Relaxed structures: Fm-3m Na2Te(110) on F-43m GaAs(110)

2 cells of Na2Te(110) on 3 of GaAs(110), with [001] along [1-1-2]; the film is strained by −4.2% and −4.2% in the plane and +2.9% along its normal. The learned potential PET-MAD placed the film on the substrate, for up to three pairs of terminations. DFT then relaxed up to 6 Å on each side of the interface, with the rest of the substrate held and the rest of the film rigid, and the same atoms of each slab alone.

The interface (36 As, 36 Ga, 32 Na and 16 Te atoms), relaxed in r2SCAN+rVV10:
120
Lattice="3.9949 5.6497 0 -7.9899 5.6497 0 0 0 57.6" pbc="T T F"
As -0.008 1.229 7.242
As -4.003 6.878 7.242
As -0.008 6.878 7.242
Ga -2.005 2.421 7.911
Ga -6 8.071 7.911
Ga -2.005 8.071 7.911
Ga -0.001 0.015 9.395
Ga -3.996 5.665 9.395
Ga -0.001 5.665 9.395
As -5.995 4.246 9.495
As -2 4.246 9.495
As 1.995 4.246 9.495
As -0.001 1.387 11.461
Ga -1.998 2.811 11.493
As -3.996 7.037 11.461
As -0.001 7.037 11.461
Ga -5.993 8.46 11.493
Ga -1.998 8.46 11.493
Ga 0 0 13.475
As -5.992 4.237 13.475
As -1.998 4.237 13.475
As 1.998 4.237 13.475
Ga -3.995 5.65 13.475
Ga 0 5.65 13.475
As 0 1.412 15.472
Ga -1.998 2.825 15.472
Ga 1.997 2.825 15.472
As -3.995 7.062 15.472
As 0 7.062 15.472
Ga -1.998 8.475 15.472
Ga 0 0 17.47
As -5.992 4.237 17.47
As -1.998 4.237 17.47
As 1.998 4.237 17.47
Ga -3.995 5.65 17.47
Ga 0 5.65 17.47
As 0 1.412 19.467
Ga -1.998 2.825 19.467
Ga 1.997 2.825 19.467
As -3.995 7.062 19.467
As 0 7.062 19.467
Ga -1.998 8.475 19.467
Ga 0 0 21.465
As -5.992 4.237 21.465
As -1.998 4.237 21.465
As 1.998 4.237 21.465
Ga -3.995 5.65 21.465
Ga 0 5.65 21.465
As 0 1.412 23.462
Ga -1.998 2.825 23.462
Ga 1.997 2.825 23.462
As -3.995 7.062 23.462
As 0 7.062 23.462
Ga -1.998 8.475 23.462
As 1.977 4.26 25.416
Ga -3.988 11.28 25.42
As -5.968 4.236 25.485
As -2.006 4.209 25.465
Ga -3.966 5.648 25.452
Ga -0.036 5.674 25.509
Ga -5.926 8.437 27.335
As -0.03 1.496 27.366
As -3.923 7.088 27.427
Ga -2.105 2.84 27.49
As -0.047 7.01 27.601
Ga -1.967 8.556 27.563
Ga -3.994 10.947 28.857
As 2.054 4.007 29.406
Ga -0.012 5.272 29.427
Ga -3.959 5.683 29.412
As -2.107 4.034 29.586
As -5.969 4.295 29.657
Na 1.064 2.255 31.657
Na -0.903 8.049 31.656
Te -3.924 7.172 31.8
Na -4.512 10.221 31.956
Te 0.434 5.381 32.217
Na -2.445 4.677 32.317
Te 0.33 0.57 34.523
Na -0.576 3.5 34.643
Na -4.696 6.222 34.609
Na -2.714 8.928 34.612
Te -3.7 3.421 34.719
Na 1.372 6.337 34.819
Na 1.284 1.946 37.275
Na -2.711 4.77 37.275
Te 0.315 4.81 37.276
Na 3.34 4.848 37.277
Te -3.68 7.635 37.276
Na -0.655 7.673 37.277
Te 0.315 0.573 39.905
Te -3.68 3.397 39.905
Na -0.655 3.436 39.906
Na 1.284 6.183 39.904
Na -4.65 6.261 39.906
Na -2.711 9.008 39.904
Na 1.284 1.946 42.533
Na -2.711 4.77 42.533
Te 0.315 4.81 42.534
Na 3.34 4.848 42.535
Te -3.68 7.635 42.534
Na -0.655 7.673 42.535
Te 0.315 0.573 45.163
Te -3.68 3.397 45.163
Na -0.655 3.436 45.164
Na 1.284 6.183 45.163
Na -4.65 6.261 45.164
Na -2.711 9.008 45.163
Na 1.265 1.921 47.788
Na -2.73 4.746 47.788
Te 0.313 4.814 47.832
Na 3.357 4.873 47.787
Te -3.682 7.639 47.832
Na -0.638 7.698 47.787
Na -0.733 3.324 50.312
Na -4.728 6.149 50.312
Na 1.36 6.286 50.317
Na -2.635 9.111 50.317
Te 0.314 0.567 50.412
Te -3.681 3.392 50.412

The strained slab of Fm-3m Na2Te(110) alone (32 Na and 16 Te atoms), relaxed in r2SCAN+rVV10:
48
Lattice="3.9949 5.6497 0 -7.9899 5.6497 0 0 0 32" pbc="T T F"
Te 0.305 4.813 6.809
Te -3.69 7.638 6.809
Na 1.348 2.054 6.9
Na 3.251 4.743 6.907
Na -2.647 4.878 6.9
Na -0.744 7.568 6.907
Te 0.303 0.58 9.392
Te -3.692 3.405 9.392
Na -0.65 3.464 9.428
Na 1.257 6.166 9.43
Na -4.645 6.288 9.428
Na -2.738 8.991 9.43
Na 1.273 1.951 12.054
Na -2.722 4.776 12.054
Te 0.303 4.816 12.055
Na 3.328 4.854 12.055
Te -3.692 7.641 12.055
Na -0.667 7.679 12.055
Te 0.303 0.578 14.684
Te -3.692 3.403 14.684
Na -0.667 3.441 14.684
Na 1.273 6.189 14.683
Na -4.662 6.266 14.684
Na -2.722 9.013 14.683
Na 1.273 1.951 17.312
Na -2.722 4.776 17.312
Te 0.303 4.816 17.313
Na 3.328 4.854 17.314
Te -3.692 7.641 17.313
Na -0.667 7.679 17.314
Te 0.303 0.578 19.942
Te -3.692 3.403 19.942
Na -0.667 3.441 19.943
Na 1.273 6.189 19.941
Na -4.662 6.266 19.943
Na -2.722 9.013 19.941
Na 1.253 1.927 22.567
Na -2.742 4.752 22.567
Te 0.301 4.82 22.61
Na 3.345 4.879 22.566
Te -3.693 7.645 22.61
Na -0.65 7.704 22.566
Na -0.744 3.33 25.091
Na -4.739 6.155 25.091
Na 1.348 6.292 25.096
Na -2.647 9.117 25.096
Te 0.302 0.573 25.191
Te -3.693 3.398 25.191
